Relaxed surfaces of Si9V8GeAs6 (P4mm)

Miller indices refer to the conventional cell with roughly a = 6.7 Å, c = 7.5 Å. A slab's termination, or an adsorbate's site, needn't be the most stable one. Unless it was free, the lattice is the bulk crystal's, which may come from another functional.

A (001) slab (12 As, 2 Ge, 18 Si and 16 V atoms), relaxed in RPBE with the first 24 atoms held:
48
Lattice="6.8229 0 0 0 6.8229 0 0 0 28.0145" pbc="T T F"
As 3.411 0 5.942
As 0 3.411 5.942
Ge 3.411 3.411 6.299
Si 0 0 6.539
V 1.697 1.697 7.089
V 5.126 1.697 7.089
V 1.697 5.126 7.089
V 5.126 5.126 7.089
Si 1.711 0 8.987
Si 5.112 0 8.987
Si 0 1.711 8.987
Si 3.411 1.702 8.973
Si 1.702 3.411 8.973
Si 5.121 3.411 8.973
Si 0 5.112 8.987
Si 3.411 5.121 8.973
V 0 0 10.875
V 3.411 0 10.881
V 0 3.411 10.881
V 3.411 3.411 10.86
As 1.696 1.696 11.933
As 5.127 1.696 11.933
As 1.696 5.127 11.933
As 5.127 5.127 11.933
Si 0 0 13.608
As 3.411 0 13.624
As 0 3.411 13.624
Ge 3.411 3.411 13.637
V 1.689 1.689 14.63
V 5.134 1.689 14.63
V 1.689 5.134 14.63
V 5.134 5.134 14.63
Si 1.702 0 16.52
Si 5.121 0 16.52
Si 0 1.702 16.52
Si 3.411 1.705 16.513
Si 1.705 3.411 16.513
Si 5.118 3.411 16.513
Si 0 5.121 16.52
Si 3.411 5.118 16.513
V 0 0 18.418
V 3.411 0 18.417
V 0 3.411 18.417
V 3.411 3.411 18.405
As 1.707 1.707 19.419
As 5.116 1.707 19.419
As 1.707 5.116 19.419
As 5.116 5.116 19.419

A (001) slab with H added as an adsorbate (12 As, 2 Ge, 1 H, 18 Si and 16 V atoms), relaxed in RPBE with the first 24 atoms held:
49
Lattice="6.8229 0 0 0 6.8229 0 0 0 28.0145" pbc="T T F"
As 1.707 1.707 6.105
As 5.116 1.707 6.105
As 1.707 5.116 6.105
As 5.116 5.116 6.105
V 0 0 7.105
V 3.411 0 7.107
V 0 3.411 7.107
V 3.411 3.411 7.119
Si 1.702 0 9.003
Si 5.121 0 9.003
Si 0 1.702 9.003
Si 3.411 1.705 9.011
Si 1.705 3.411 9.011
Si 5.118 3.411 9.011
Si 0 5.121 9.003
Si 3.411 5.118 9.011
V 1.689 1.689 10.893
V 5.134 1.689 10.893
V 1.689 5.134 10.893
V 5.134 5.134 10.893
Si 0 0 11.933
As 3.411 0 11.906
As 0 3.411 11.906
Ge 3.411 3.411 11.906
As 1.698 1.698 13.594
As 5.125 1.698 13.594
As 1.698 5.125 13.594
As 5.125 5.125 13.594
V 3.411 0 14.642
V 0 3.411 14.642
V 0 0 14.65
V 3.411 3.411 14.668
Si 1.707 0 16.539
Si 5.116 0 16.539
Si 0 1.707 16.539
Si 0 5.116 16.539
Si 3.411 1.7 16.551
Si 1.7 3.411 16.551
Si 5.123 3.411 16.551
Si 3.411 5.123 16.551
V 1.68 1.68 18.443
V 5.143 1.68 18.443
V 1.68 5.143 18.443
V 5.143 5.143 18.443
Ge 3.411 3.411 19.107
Si 0 0 19.443
As 3.411 0 19.505
As 0 3.411 19.505
H 0 0 20.959

A (001) slab with H added as an adsorbate (12 As, 2 Ge, 1 H, 18 Si and 16 V atoms), relaxed in RPBE with the first 24 atoms held:
49
Lattice="6.8229 0 0 0 6.8229 0 0 0 28.0145" pbc="T T F"
As 1.707 1.707 6.105
As 5.116 1.707 6.105
As 1.707 5.116 6.105
As 5.116 5.116 6.105
V 0 0 7.105
V 3.411 0 7.107
V 0 3.411 7.107
V 3.411 3.411 7.119
Si 1.702 0 9.003
Si 5.121 0 9.003
Si 0 1.702 9.003
Si 3.411 1.705 9.011
Si 1.705 3.411 9.011
Si 5.118 3.411 9.011
Si 0 5.121 9.003
Si 3.411 5.118 9.011
V 1.689 1.689 10.893
V 5.134 1.689 10.893
V 1.689 5.134 10.893
V 5.134 5.134 10.893
Si 0 0 11.933
As 3.411 0 11.906
As 0 3.411 11.906
Ge 3.411 3.411 11.906
As 1.694 1.694 13.592
As 5.129 1.694 13.592
As 1.694 5.129 13.592
As 5.129 5.129 13.592
V 3.411 0 14.642
V 0 3.411 14.642
V 0 0 14.659
V 3.411 3.411 14.662
Si 1.714 0 16.539
Si 5.109 0 16.539
Si 0 1.714 16.539
Si 3.411 1.705 16.547
Si 1.705 3.411 16.547
Si 5.118 3.411 16.547
Si 0 5.109 16.539
Si 3.411 5.118 16.547
V 1.711 1.711 18.444
V 5.112 1.711 18.444
V 1.711 5.112 18.444
V 5.112 5.112 18.444
Si 0 0 18.85
As 3.411 0 19.514
As 0 3.411 19.514
Ge 3.411 3.411 19.556
H 3.411 3.411 21.125

A (001) slab with H added as an adsorbate (12 As, 2 Ge, 1 H, 18 Si and 16 V atoms), relaxed in RPBE with the first 24 atoms held:
49
Lattice="6.8229 0 0 0 6.8229 0 0 0 28.0145" pbc="T T F"
As 1.707 1.707 6.105
As 5.116 1.707 6.105
As 1.707 5.116 6.105
As 5.116 5.116 6.105
V 0 0 7.105
V 3.411 0 7.107
V 0 3.411 7.107
V 3.411 3.411 7.119
Si 1.702 0 9.003
Si 5.121 0 9.003
Si 0 1.702 9.003
Si 3.411 1.705 9.011
Si 1.705 3.411 9.011
Si 5.118 3.411 9.011
Si 0 5.121 9.003
Si 3.411 5.118 9.011
V 1.689 1.689 10.893
V 5.134 1.689 10.893
V 1.689 5.134 10.893
V 5.134 5.134 10.893
Si 0 0 11.933
As 3.411 0 11.906
As 0 3.411 11.906
Ge 3.411 3.411 11.906
As 1.697 1.696 13.593
As 5.127 1.696 13.593
As 1.698 5.127 13.593
As 5.127 5.127 13.593
V 3.412 0 14.639
V 0.001 3.412 14.644
V 0.001 0 14.658
V 3.413 3.411 14.671
Si 1.709 0 16.54
Si 5.116 0 16.539
Si 0.001 1.709 16.538
Si 0.001 5.114 16.538
Si 3.412 1.704 16.551
Si 1.706 3.411 16.552
Si 5.119 3.411 16.552
Si 3.412 5.118 16.551
V 1.684 1.712 18.441
V 5.141 1.712 18.441
V 1.684 5.111 18.44
V 5.141 5.111 18.44
Si 0.001 0 19.047
Ge 3.413 3.412 19.288
As 3.412 6.822 19.497
As 0.001 3.412 19.603
H 3.412 6.821 21.028

A (001) slab (12 As, 2 Ge, 18 Si and 16 V atoms), relaxed in RPBE with the first 24 atoms held:
48
Lattice="6.8229 0 0 0 6.8229 0 0 0 28.0145" pbc="T T F"
As 1.707 1.707 6.105
As 5.116 1.707 6.105
As 1.707 5.116 6.105
As 5.116 5.116 6.105
V 0 0 7.105
V 3.411 0 7.107
V 0 3.411 7.107
V 3.411 3.411 7.119
Si 1.702 0 9.003
Si 5.121 0 9.003
Si 0 1.702 9.003
Si 3.411 1.705 9.011
Si 1.705 3.411 9.011
Si 5.118 3.411 9.011
Si 0 5.121 9.003
Si 3.411 5.118 9.011
V 1.689 1.689 10.893
V 5.134 1.689 10.893
V 1.689 5.134 10.893
V 5.134 5.134 10.893
Si 0 0 11.933
As 3.411 0 11.906
As 0 3.411 11.906
Ge 3.411 3.411 11.906
As 1.696 1.696 13.591
As 5.127 1.696 13.591
As 1.696 5.127 13.591
As 5.127 5.127 13.591
V 3.411 0 14.641
V 0 3.411 14.641
V 0 0 14.656
V 3.411 3.411 14.67
Si 1.711 0 16.538
Si 5.112 0 16.538
Si 0 1.711 16.538
Si 0 5.112 16.538
Si 3.411 1.702 16.553
Si 1.702 3.411 16.553
Si 5.121 3.411 16.553
Si 3.411 5.121 16.553
V 1.696 1.696 18.439
V 5.127 1.696 18.439
V 1.696 5.127 18.439
V 5.127 5.127 18.439
Si 0 0 18.988
Ge 3.411 3.411 19.225
As 3.411 0 19.583
As 0 3.411 19.583

A (001) slab with S added as an adsorbate (12 As, 2 Ge, 1 S, 18 Si and 16 V atoms), relaxed in RPBE with the first 24 atoms held:
49
Lattice="6.8229 0 0 0 6.8229 0 0 0 28.0145" pbc="T T F"
As 1.707 1.707 6.105
As 5.116 1.707 6.105
As 1.707 5.116 6.105
As 5.116 5.116 6.105
V 0 0 7.105
V 3.411 0 7.107
V 0 3.411 7.107
V 3.411 3.411 7.119
Si 1.702 0 9.003
Si 5.121 0 9.003
Si 0 1.702 9.003
Si 3.411 1.705 9.011
Si 1.705 3.411 9.011
Si 5.118 3.411 9.011
Si 0 5.121 9.003
Si 3.411 5.118 9.011
V 1.689 1.689 10.893
V 5.134 1.689 10.893
V 1.689 5.134 10.893
V 5.134 5.134 10.893
Si 0 0 11.933
As 3.411 0 11.906
As 0 3.411 11.906
Ge 3.411 3.411 11.906
As 1.7 1.693 13.592
As 5.123 1.693 13.593
As 1.7 5.13 13.592
As 5.123 5.13 13.593
V 0 3.411 14.617
V 0.001 0 14.658
V 3.412 0 14.661
V 3.414 3.412 14.661
Si 6.822 1.717 16.524
Si 1.705 3.412 16.51
Si 5.114 3.412 16.503
Si 6.822 5.106 16.524
Si 1.702 0 16.571
Si 5.116 0 16.566
Si 3.407 1.699 16.597
Si 3.407 5.124 16.597
V 1.617 1.732 18.448
V 5.195 1.762 18.45
V 1.617 5.092 18.448
V 5.195 5.061 18.45
Ge 3.402 3.412 19.117
Si 6.76 0 19.218
As 0.007 3.412 19.486
S 1.803 0 20.24
As 4.67 0 20.236

A (001) slab (12 As, 2 Ge, 18 Si and 16 V atoms), relaxed in RPBE with the first 24 atoms held:
48
Lattice="6.8229 0 0 0 6.8229 0 0 0 28.0145" pbc="T T F"
As 1.707 1.707 6.105
As 5.116 1.707 6.105
As 1.707 5.116 6.105
As 5.116 5.116 6.105
V 0 0 7.105
V 3.411 0 7.107
V 0 3.411 7.107
V 3.411 3.411 7.119
Si 1.702 0 9.003
Si 5.121 0 9.003
Si 0 1.702 9.003
Si 3.411 1.705 9.011
Si 1.705 3.411 9.011
Si 5.118 3.411 9.011
Si 0 5.121 9.003
Si 3.411 5.118 9.011
V 1.689 1.689 10.893
V 5.134 1.689 10.893
V 1.689 5.134 10.893
V 5.134 5.134 10.893
Si 0 0 11.933
As 3.411 0 11.906
As 0 3.411 11.906
Ge 3.411 3.411 11.906
As 1.7 1.695 13.594
As 5.124 1.691 13.592
As 1.7 5.128 13.594
As 5.124 5.132 13.592
V 6.814 3.411 14.612
V 0.009 0 14.654
V 3.409 0 14.668
V 3.418 3.412 14.664
Si 0.002 1.71 16.522
Si 1.694 3.412 16.51
Si 5.118 3.412 16.516
Si 0.002 5.113 16.522
Si 1.707 0 16.613
Si 5.123 0 16.56
Si 3.408 1.703 16.601
Si 3.408 5.12 16.601
V 1.597 1.809 18.422
V 1.597 5.014 18.422
V 5.218 1.74 18.452
V 5.218 5.083 18.452
Ge 3.431 3.412 19.147
Si 0.091 0 19.275
As 0.003 3.412 19.546
As 4.673 0 20.216
